Relaxed structures: Fm-3m Na2S(111) on Pnma SnSe(100)

2 cells of Na2S(111) on 2 of SnSe(100), with [10-1] along [001]; the film is strained by +3.7% and +0.6% in the plane and −1.2% along its normal. The learned potential PET-MAD placed the film on the substrate, for up to three pairs of terminations. DFT then relaxed up to 6 Å on each side of the interface, with the rest of the substrate held and the rest of the film rigid, and the same atoms of each slab alone.

The interface (20 Na, 10 S, 16 Se and 16 Sn atoms), relaxed in r2SCAN+rVV10:
62
Lattice="0 4.6081 0 -8.2244 0 0 0 0 53.76" pbc="T T F"
Sn -5.156 4.126 7.211
Sn -1.044 4.126 7.211
Se -7.212 2.27 7.517
Se -3.1 2.27 7.517
Se -5.158 4.575 9.914
Se -1.046 4.575 9.914
Sn -7.215 1.81 10.216
Sn -3.103 1.81 10.216
Sn -5.14 2.869 12.976
Sn -1.028 2.869 12.976
Se -7.196 0.089 13.311
Se -3.084 0.089 13.311
Se -5.14 2.393 15.7
Se -1.028 2.393 15.7
Sn -7.196 0.565 16.036
Sn -3.084 0.565 16.036
Sn -5.14 4.043 18.718
Sn -1.028 4.043 18.718
Se -7.196 2.216 19.054
Se -3.084 2.216 19.054
Se -5.14 4.519 21.443
Se -1.028 4.519 21.443
Sn -7.196 1.739 21.779
Sn -3.084 1.739 21.779
Sn -5.109 2.845 24.516
Sn -1.069 2.858 24.507
Se -7.196 0.068 24.758
Se -3.093 0.098 24.831
Se -1.019 2.379 27.236
Se -5.168 2.382 27.265
Sn -7.221 0.431 27.446
Sn -3.098 0.595 27.624
Na -1.332 3.672 30.013
Na -5.546 1.532 30.164
S -2.78 1.421 30.86
S -6.898 3.8 30.991
Na -4.146 3.765 31.833
Na -0.059 1.455 31.877
Na -2.785 1.449 33.723
Na -6.895 3.765 33.76
S -0.06 1.459 34.648
S -4.154 3.755 34.626
Na -5.54 1.456 35.552
Na -1.428 3.76 35.552
Na -0.045 1.455 37.432
Na -4.157 3.759 37.432
S -5.533 1.456 38.339
S -1.42 3.76 38.339
Na -2.799 1.456 39.246
Na -6.911 3.76 39.246
Na -5.528 1.455 41.126
Na -1.415 3.759 41.126
S -2.791 1.456 42.034
S -6.903 3.76 42.034
Na -0.064 1.452 42.938
Na -4.177 3.756 42.938
Na -2.773 1.461 44.8
Na -6.885 3.765 44.8
S -0.039 1.457 45.751
S -4.152 3.761 45.751
Na -5.527 1.455 46.561
Na -1.415 3.759 46.561

The strained slab of Fm-3m Na2S(111) alone (20 Na and 10 S atoms), relaxed in r2SCAN+rVV10:
30
Lattice="0 4.6081 0 -8.2244 0 0 0 0 30.24" pbc="T T F"
Na -5.552 1.454 6.921
Na -1.44 3.762 6.918
S -2.811 1.455 7.717
S -6.923 3.759 7.716
Na -0.076 1.458 8.661
Na -4.185 3.754 8.655
Na -2.796 1.453 10.516
Na -6.908 3.761 10.518
S -0.059 1.457 11.424
S -4.172 3.759 11.423
Na -5.551 1.456 12.313
Na -1.439 3.76 12.313
Na -0.055 1.455 14.193
Na -4.168 3.759 14.193
S -5.543 1.456 15.1
S -1.431 3.76 15.1
Na -2.809 1.456 16.007
Na -6.922 3.76 16.007
Na -5.538 1.455 17.887
Na -1.426 3.759 17.887
S -2.802 1.456 18.795
S -6.914 3.76 18.795
Na -0.075 1.452 19.699
Na -4.187 3.756 19.699
Na -2.784 1.461 21.561
Na -6.896 3.765 21.561
S -0.05 1.457 22.512
S -4.162 3.761 22.512
Na -5.538 1.455 23.322
Na -1.425 3.759 23.322
